Relaxed point defects in Sr2ZrO4 (Pbam)

Each is one defect in a periodic cell, named by the atoms that it adds and removes. Nearby atoms may have rearranged, and its site needn't be the most stable one. Unless it was free, the lattice is the bulk crystal's, which may come from another functional.

Zr in place of one O atom (O47Sr24Zr13, charge +5, atomic moments summing to 0.3 μB), relaxed in r2SCAN:
84
Lattice="6.0523 0 10.1419 -6.0523 0 10.1419 6.0523 -10.2508 0" pbc="T T T"
O 5.452 -8.358 1.437
O 0.855 -1.925 1.649
Zr 2.827 -5.126 1.848
Zr -0.121 -0.156 1.796
O -1.374 -0.501 3.316
O 7.288 -9.797 3.355
Sr 3.407 -8.411 3.373
O 4.315 -5.711 3.357
O 1.663 -4.686 3.385
Sr 2.562 -1.834 3.388
O 0.783 -1.934 5.035
O 5.172 -8.428 5.092
O 2.202 -7.085 5.068
O 3.772 -3.291 5.104
Zr 3.083 -5.228 5.167
Zr -0.03 -0.054 5.16
O 7.329 -9.751 6.706
Sr 0.371 -6.954 6.72
Sr -0.373 -3.361 6.691
Sr 2.642 -1.865 6.724
Sr 3.389 -8.443 6.797
Sr 6.453 -7.028 6.757
O 4.282 -5.693 6.799
O 1.738 -4.733 6.786
Sr 5.692 -3.405 6.765
O -1.288 -0.496 6.78
Zr 6.089 -10.229 8.426
O -2.205 -3.309 8.384
O 3.872 -3.283 8.437
O 0.883 -1.853 8.351
O 5.254 -8.348 8.451
O 8.347 -7.096 8.46
Zr 2.954 -5.083 8.488
O 1.978 -7.071 8.637
O -1.034 -5.921 9.878
Sr -0.381 -3.03 9.887
Zr 0.395 -7.353 9.972
O 7.355 -9.809 10.146
Sr 9.454 -8.501 10.127
Sr 3.544 -8.394 10.133
Sr 6.512 -6.991 10.115
O 4.302 -5.713 10.126
O 7.926 -4.712 10.142
Sr 5.718 -3.356 10.111
Sr -3.355 -2.026 10.131
Sr 2.67 -1.892 10.134
O -1.269 -0.535 10.099
O 4.869 -0.537 10.116
O 1.806 -4.467 10.153
O 1.845 -6.933 11.541
O 5.241 -8.384 11.818
O 8.326 -7.067 11.8
Zr 3.174 -5.161 11.782
O -2.058 -3.43 11.77
O 3.901 -3.29 11.804
O 0.762 -1.975 11.818
Zr 0.035 -0.025 11.781
Sr 0.011 -4.991 11.873
O 7.358 -9.794 13.494
Sr 3.466 -8.516 13.512
Sr 6.434 -7.026 13.511
O 4.296 -5.701 13.452
O 1.735 -4.675 13.481
Sr 5.634 -3.339 13.53
Sr 2.599 -1.938 13.509
O -1.286 -0.521 13.536
Sr 0.469 -7.333 13.614
Sr -0.543 -2.908 13.7
Zr 6.149 -10.195 15.165
O 5.236 -8.37 15.193
O 2.249 -7.11 15.181
Zr 3.005 -5.184 15.153
O 3.827 -3.295 15.182
O 0.831 -1.877 15.285
O 4.311 -5.672 16.816
O 7.322 -9.796 16.906
Sr 3.433 -8.432 16.876
O 1.751 -4.754 16.915
Sr 2.676 -1.86 16.889
O -1.333 -0.485 16.889
Zr 3.07 -5.201 18.447
Zr -0.093 -0.184 18.417
O 0.862 -1.946 18.601
O 5.405 -8.413 18.698

Zr in place of one O atom (O47Sr24Zr13, charge -3, atomic moments summing to 0.4 μB), loosely relaxed in r2SCAN:
84
Lattice="6.0523 0 10.1419 -6.0523 0 10.1419 6.0523 -10.2508 0" pbc="T T T"
O 5.492 -8.33 1.538
Zr 3.013 -5.108 1.706
O 0.819 -1.973 1.784
Zr 0.091 -0.069 1.919
Sr 3.458 -8.394 3.372
O 4.302 -5.678 3.397
O 1.705 -4.712 3.398
Sr 2.688 -1.77 3.445
O -1.365 -0.424 3.568
O 7.366 -9.759 3.684
O 3.82 -3.318 5.029
O 5.196 -8.329 5.124
O 2.196 -7.098 5.089
Zr 3.003 -5.195 5.088
O 0.776 -1.933 5.131
Zr -0.06 -0.015 5.185
Sr 5.671 -3.499 6.624
O 7.254 -9.706 6.806
Sr 0.331 -7.021 6.765
Sr 6.466 -7.041 6.779
O 4.299 -5.698 6.753
O 1.716 -4.715 6.774
Sr -0.424 -3.279 6.834
Sr 2.62 -1.896 6.779
Sr 3.355 -8.494 6.862
O -1.328 -0.487 6.875
O 8.311 -7.047 8.443
O 3.925 -3.308 8.4
Zr 6.078 -10.232 8.497
O 5.264 -8.315 8.49
Zr 3.043 -5.141 8.484
O -2.285 -3.189 8.479
O 0.815 -1.895 8.47
O 2.016 -7.103 8.64
Zr 0.796 -8.925 9.557
O 1.833 -4.403 10.013
O 7.381 -9.703 10.146
Sr 9.584 -8.45 10.067
O 4.325 -5.616 10.14
O -1.811 -5.542 10.127
Sr 2.698 -1.807 10.083
Sr -3.478 -1.723 10.136
Sr 6.553 -6.995 10.15
O 7.731 -4.711 10.181
Sr 5.685 -3.369 10.175
Sr -0.448 -3.111 10.176
O -1.18 -0.563 10.174
O 5.267 -0.332 10.168
Sr 3.583 -8.23 10.269
Sr 0.372 -6.304 10.467
Zr 6.127 -10.244 11.813
O 8.338 -7.043 11.824
O 0.905 -1.899 11.822
O 5.348 -8.307 11.86
O 2.313 -6.877 11.942
Zr 2.963 -4.981 11.914
O -2.276 -3.195 11.855
O 3.883 -3.124 11.858
O -1.261 -0.482 13.35
O 7.435 -9.776 13.439
Sr 3.404 -8.492 13.468
Sr 6.455 -6.946 13.516
Sr -0.373 -3.309 13.46
Sr 0.437 -6.984 13.578
O 4.367 -5.499 13.572
Sr 5.671 -3.303 13.6
Sr 2.644 -1.812 13.576
O 1.781 -4.533 13.708
Zr 6.062 -10.225 15.1
O 5.233 -8.295 15.118
O 2.246 -7.025 15.201
Zr 3.078 -5.124 15.241
O 0.791 -1.934 15.178
O 3.847 -3.193 15.301
O -1.566 -0.531 16.278
O 7.251 -9.804 16.727
Sr 3.356 -8.549 16.816
O 1.718 -4.739 16.918
O 4.364 -5.554 16.98
Sr 2.556 -1.76 16.954
Zr -0.51 -0.471 18.247
O 5.164 -8.559 18.378
O 0.658 -2.161 18.477
Zr 2.999 -5.112 18.587

Zr in place of one Sr atom (O48Sr23Zr13, charge +2), loosely relaxed in r2SCAN:
84
Lattice="6.0523 0 10.1419 -6.0523 0 10.1419 6.0523 -10.2508 0" pbc="T T T"
O 5.482 -8.16 1.466
Zr 6.111 -10.242 1.673
Zr 3.047 -5.133 1.747
O 0.787 -1.898 1.675
O -1.307 -0.378 3.297
O 7.352 -9.767 3.363
Sr 3.436 -8.39 3.367
O 4.316 -5.613 3.42
O 1.741 -4.666 3.355
Sr 2.631 -1.852 3.38
O 0.789 -1.901 5.042
Zr 6.054 -10.239 5.073
O 5.224 -8.345 5.072
O 2.22 -7.05 5.065
Zr 3.007 -5.145 5.087
O 3.827 -3.245 5.099
O 7.343 -9.756 6.738
Sr 0.383 -6.943 6.731
Sr -0.392 -3.267 6.748
O -1.302 -0.467 6.748
Sr 3.41 -8.405 6.774
Sr 6.446 -6.999 6.769
O 4.257 -5.653 6.83
O 1.695 -4.692 6.764
Sr 5.638 -3.28 6.782
Sr 2.627 -1.808 6.752
Zr 2.977 -5.135 8.444
O -2.197 -3.253 8.446
O 0.829 -1.884 8.448
Zr 6.041 -10.245 8.455
O 5.229 -8.338 8.451
O 8.317 -7.039 8.46
O 3.761 -3.256 8.493
O 1.979 -7.041 8.64
O 1.376 -9.842 10.139
O 7.341 -9.748 10.139
Sr 3.445 -8.445 10.139
Sr 9.518 -8.382 10.139
Sr 6.463 -6.986 10.141
Zr 0.418 -6.929 10.143
O 4.246 -5.613 10.139
O 1.525 -4.873 10.146
O 7.894 -4.686 10.138
Sr -0.375 -3.28 10.141
Sr 5.653 -3.32 10.14
Sr -3.403 -1.889 10.141
Sr 2.651 -1.724 10.139
O -1.291 -0.478 10.14
O 4.778 -0.39 10.14
O -1.373 -5.743 10.179
O 1.977 -7.043 11.641
Zr 6.041 -10.246 11.828
O 5.228 -8.338 11.83
O 8.318 -7.041 11.818
Zr 2.976 -5.13 11.824
O 3.763 -3.254 11.786
O -2.196 -3.249 11.834
O 0.829 -1.884 11.832
O 7.341 -9.757 13.54
Sr 3.41 -8.408 13.506
Sr 6.452 -6.994 13.508
O 4.258 -5.654 13.451
O 1.696 -4.692 13.514
Sr -0.392 -3.266 13.532
Sr 5.643 -3.286 13.496
Sr 2.629 -1.81 13.527
O -1.302 -0.465 13.535
Sr 0.383 -6.944 13.554
Zr 6.052 -10.236 15.212
O 5.225 -8.341 15.206
O 2.22 -7.048 15.215
Zr 3.017 -5.148 15.171
O 3.827 -3.245 15.181
O 0.79 -1.898 15.238
O 7.353 -9.764 16.917
Sr 3.438 -8.388 16.914
O 4.307 -5.611 16.859
O 1.73 -4.664 16.926
Sr 2.63 -1.846 16.897
O -1.307 -0.377 16.985
Zr 3.015 -5.121 18.51
Zr 6.111 -10.236 18.61
O 0.787 -1.893 18.605
O 5.478 -8.15 18.82

Zr in place of one Sr atom (O48Sr23Zr13, charge +1, atomic moments summing to 0.6 μB), loosely relaxed in r2SCAN:
84
Lattice="6.0523 0 10.1419 -6.0523 0 10.1419 6.0523 -10.2508 0" pbc="T T T"
O 5.465 -8.178 1.466
Zr 6.11 -10.237 1.668
Zr 3.06 -5.135 1.739
O 0.781 -1.901 1.678
O -1.307 -0.385 3.303
O 7.356 -9.771 3.364
Sr 3.441 -8.386 3.365
O 4.318 -5.618 3.432
O 1.738 -4.662 3.352
Sr 2.629 -1.852 3.378
O 0.79 -1.899 5.046
Zr 6.053 -10.234 5.072
O 5.225 -8.341 5.069
O 2.216 -7.044 5.07
Zr 3.012 -5.139 5.086
O 3.828 -3.234 5.098
O 7.348 -9.754 6.737
Sr 3.407 -8.402 6.776
Sr 6.445 -6.99 6.763
Sr 0.378 -6.927 6.761
O 4.259 -5.657 6.828
O 1.699 -4.68 6.761
Sr -0.394 -3.281 6.751
Sr 5.639 -3.292 6.779
Sr 2.627 -1.811 6.755
O -1.303 -0.469 6.75
O 5.238 -8.344 8.45
O -2.197 -3.246 8.445
O 0.83 -1.891 8.447
O 8.309 -7.035 8.461
Zr 2.972 -5.139 8.452
O 3.765 -3.254 8.489
Zr -0.004 -0.002 8.455
O 2.008 -7.048 8.634
O 1.381 -9.849 10.139
O 7.347 -9.751 10.14
Sr 3.435 -8.441 10.14
Sr 9.52 -8.38 10.142
Sr 6.464 -6.98 10.141
Zr 0.399 -6.895 10.137
O 4.263 -5.617 10.137
O 1.524 -4.859 10.147
O 7.875 -4.675 10.139
Sr -0.378 -3.293 10.14
Sr 5.65 -3.325 10.14
Sr -3.408 -1.889 10.141
Sr 2.646 -1.738 10.14
O -1.291 -0.479 10.14
O 4.768 -0.4 10.139
O -1.401 -5.73 10.188
O 2.003 -7.047 11.643
O 5.236 -8.344 11.831
O 8.307 -7.037 11.821
Zr 2.974 -5.135 11.814
O 3.768 -3.253 11.79
O -2.197 -3.242 11.837
O 0.829 -1.89 11.833
Zr -0.005 0 11.828
O 7.348 -9.753 13.541
Sr 3.408 -8.405 13.505
Sr 6.449 -6.987 13.517
Sr 0.378 -6.934 13.524
O 4.258 -5.658 13.452
O 1.699 -4.683 13.513
Sr -0.392 -3.277 13.529
Sr 5.644 -3.296 13.5
Sr 2.627 -1.812 13.523
O -1.304 -0.468 13.532
Zr 6.052 -10.231 15.209
O 5.226 -8.339 15.211
O 2.213 -7.043 15.209
Zr 3.02 -5.142 15.177
O 3.827 -3.235 15.181
O 0.791 -1.896 15.235
O 4.311 -5.62 16.844
O 7.356 -9.769 16.914
Sr 3.442 -8.382 16.915
O 1.728 -4.659 16.932
Sr 2.63 -1.848 16.901
O -1.306 -0.383 16.98
Zr 3.033 -5.124 18.518
Zr 6.112 -10.235 18.614
O 0.782 -1.898 18.601
O 5.463 -8.172 18.818

Sr in place of one Zr atom (O128Sr65Zr31, charge -2), relaxed in r2SCAN:
224
Lattice="12.1046 -10.2508 0 12.1046 10.2508 0 0 -10.2508 13.5225" pbc="T T T"
O 16.433 -5.591 0.002
O 7.78 -4.651 -0.001
O 13.838 -4.645 0.004
Sr 5.65 -3.286 0
Sr 11.694 -3.284 0.002
Sr 17.755 -3.285 0.001
Sr 8.68 -1.841 0.001
Sr 14.727 -1.84 0.006
O 4.781 -0.478 0.005
O 10.803 -0.469 0.017
O 13.406 0.471 0.017
O 19.429 0.479 0.005
Sr 9.482 1.842 0.005
Sr 15.53 1.843 0.001
Sr 6.455 3.286 0.002
Sr 12.516 3.286 0.002
Sr 18.56 3.287 0
O 10.372 4.646 0.004
O 16.43 4.653 -0.001
O 7.777 5.593 0.002
Sr 12.105 -10.25 1.69
O 11.169 -8.061 1.691
O 8.24 -7.015 1.691
O 14.326 -7.042 1.691
Zr 9.098 -5.152 1.691
Zr 15.125 -5.131 1.691
O 3.866 -3.234 1.691
O 9.878 -3.222 1.691
O 15.935 -3.223 1.691
O 6.866 -1.906 1.691
O 12.904 -1.91 1.691
O 18.949 -1.902 1.69
Zr 6.052 -0.005 1.691
Zr 12.105 0.001 1.691
Zr 18.158 0.007 1.691
O 5.261 1.904 1.691
O 11.305 1.912 1.691
O 17.343 1.908 1.691
O 8.275 3.225 1.691
O 14.331 3.223 1.691
Zr 9.085 5.133 1.691
Zr 15.111 5.153 1.691
O 9.884 7.044 1.691
O 13.041 8.062 1.69
Sr 9.498 -8.418 3.406
Sr 15.535 -8.401 3.399
Sr 6.455 -6.963 3.382
Sr 12.482 -6.958 3.396
Sr 18.559 -6.964 3.381
O 4.325 -5.598 3.382
O 16.433 -5.591 3.379
O 10.374 -5.549 3.414
O 7.78 -4.651 3.382
O 19.882 -4.657 3.379
O 13.838 -4.644 3.378
Sr 5.65 -3.285 3.382
Sr 11.694 -3.284 3.379
Sr 17.755 -3.285 3.38
Sr 2.606 -1.831 3.406
Sr 8.68 -1.841 3.381
Sr 14.727 -1.84 3.376
Sr 20.779 -1.848 3.399
O 4.781 -0.478 3.377
O 10.803 -0.469 3.365
O 16.846 -0.467 3.386
O 7.364 0.468 3.386
O 13.407 0.471 3.365
O 19.428 0.479 3.377
Sr 9.482 1.842 3.376
Sr 15.53 1.843 3.381
Sr 12.515 3.286 3.38
O 10.372 4.647 3.378
O 13.836 5.551 3.414
Sr 11.727 6.96 3.396
O 10.662 -10.712 3.714
O 13.548 -9.789 3.715
O 12.891 -12.194 5.132
Zr 12.105 -10.25 5.105
O 11.318 -8.306 5.131
O 17.361 -8.347 5.074
O 8.269 -7.023 5.082
O 14.345 -7.006 5.094
O 20.373 -7.043 5.068
Zr 3.032 -5.129 5.07
Zr 9.073 -5.119 5.07
Zr 15.132 -5.119 5.074
Zr 21.182 -5.13 5.074
O 3.836 -3.225 5.083
O 9.87 -3.206 5.08
O 15.941 -3.207 5.068
O 21.968 -3.243 5.095
O 6.864 -1.908 5.076
O 12.905 -1.913 5.055
O 18.953 -1.902 5.074
Zr 6.058 -0.004 5.068
Zr 12.105 0.001 5.063
Zr 18.152 0.005 5.068
O 11.304 1.915 5.056
O 17.346 1.909 5.076
O 14.339 3.208 5.079
O 10.798 -0.467 6.704
O 13.412 0.468 6.703
Sr 11.701 -13.542 6.782
Sr 8.694 -12.068 6.752
Sr 14.716 -12.081 6.775
O 16.867 -10.729 6.76
O 7.342 -9.771 6.76
Sr 9.493 -8.419 6.774
Sr 15.515 -8.433 6.752
Sr 6.454 -6.969 6.766
Sr 12.508 -6.958 6.782
Sr 18.553 -6.966 6.761
O 4.335 -5.594 6.772
O 10.373 -5.583 6.771
O 16.44 -5.579 6.759
O 22.475 -5.607 6.762
O 1.731 -4.665 6.772
O 7.77 -4.655 6.772
O 19.874 -4.67 6.76
O 13.839 -4.642 6.762
Sr 5.651 -3.28 6.766
Sr 11.698 -3.285 6.752
Sr 17.761 -3.283 6.761
Sr 8.682 -1.829 6.77
Sr 14.726 -1.837 6.751
O 16.856 -0.468 6.766
O 7.354 0.47 6.766
Sr 9.484 1.839 6.751
Sr 15.528 1.83 6.769
Sr 12.511 3.287 6.751
O 10.786 -10.716 6.9
O 13.422 -9.785 6.899
O 6.861 -12.153 8.443
O 17.348 -8.347 8.443
O 2.236 -7.028 8.45
O 20.377 -7.037 8.449
O 15.938 -3.212 8.449
O 12.905 -1.922 8.416
Zr 12.105 0.001 8.432
O 11.305 1.924 8.416
O 9.868 -13.472 8.454
O 12.905 -12.173 8.488
Zr 6.052 -10.25 8.452
Zr 12.104 -10.25 8.472
Zr 18.157 -10.25 8.452
O 5.243 -8.347 8.461
O 11.304 -8.327 8.488
O 8.272 -7.037 8.455
O 14.341 -7.028 8.453
Zr 3.033 -5.122 8.452
Zr 9.072 -5.127 8.452
Zr 15.138 -5.122 8.453
Zr 21.176 -5.127 8.453
O 3.833 -3.211 8.455
O 9.869 -3.221 8.451
O 6.862 -1.902 8.462
O 10.787 -0.464 10.004
O 13.423 0.466 10.004
Sr 12.508 -17.208 10.122
O 10.374 -15.834 10.132
O 13.839 -14.892 10.142
Sr 8.682 -12.079 10.135
O 4.763 -10.729 10.145
O 16.856 -10.719 10.138
O 7.354 -9.781 10.138
O 19.447 -9.771 10.144
Sr 15.527 -8.421 10.134
Sr 21.598 -8.419 10.129
Sr 6.449 -6.966 10.143
Sr 18.559 -6.97 10.138
O 4.336 -5.579 10.144
O 10.37 -5.607 10.141
O 16.44 -5.594 10.131
O 7.77 -4.67 10.145
O 13.836 -4.665 10.133
O 19.875 -4.655 10.132
Sr 5.656 -3.283 10.143
Sr 11.702 -3.29 10.122
Sr 17.755 -3.28 10.138
Sr 14.717 -1.83 10.13
Sr 11.698 -13.535 10.153
Sr 14.726 -12.088 10.154
O 10.797 -10.717 10.201
O 13.412 -9.783 10.2
Sr 3.41 -8.432 10.152
Sr 9.484 -8.412 10.153
Sr 12.512 -6.964 10.153
Sr 8.695 -1.817 10.153
O 14.345 -17.256 11.81
Zr 9.074 -15.371 11.833
Zr 15.133 -15.37 11.83
O 9.871 -13.457 11.825
O 15.941 -13.457 11.836
O 6.864 -12.158 11.828
O 12.905 -12.164 11.849
O 18.954 -12.153 11.83
Zr 6.058 -10.254 11.836
Zr 12.105 -10.25 11.842
Zr 18.152 -10.246 11.836
O 5.256 -8.347 11.83
O 11.304 -8.336 11.849
O 17.346 -8.342 11.828
O 23.423 -8.306 11.772
O 8.268 -7.043 11.836
O 14.34 -7.044 11.824
O 20.374 -7.023 11.821
Zr 9.077 -5.13 11.83
Zr 15.137 -5.129 11.833
O 9.865 -3.243 11.809
O 15.941 -3.226 11.821
O 12.892 -1.942 11.772
Zr 12.104 0.001 11.798
O 22.766 -10.711 13.189
O 1.444 -9.788 13.189
Sr 12.482 -17.209 13.507
O 10.374 -15.8 13.49
Sr 2.606 -12.082 13.498
Sr 20.78 -12.099 13.505
O 16.846 -10.718 13.518
O 7.364 -9.782 13.518
Sr 3.431 -8.401 13.505
Sr 21.604 -8.418 13.497
O 13.836 -4.7 13.49
Sr 11.728 -3.291 13.507
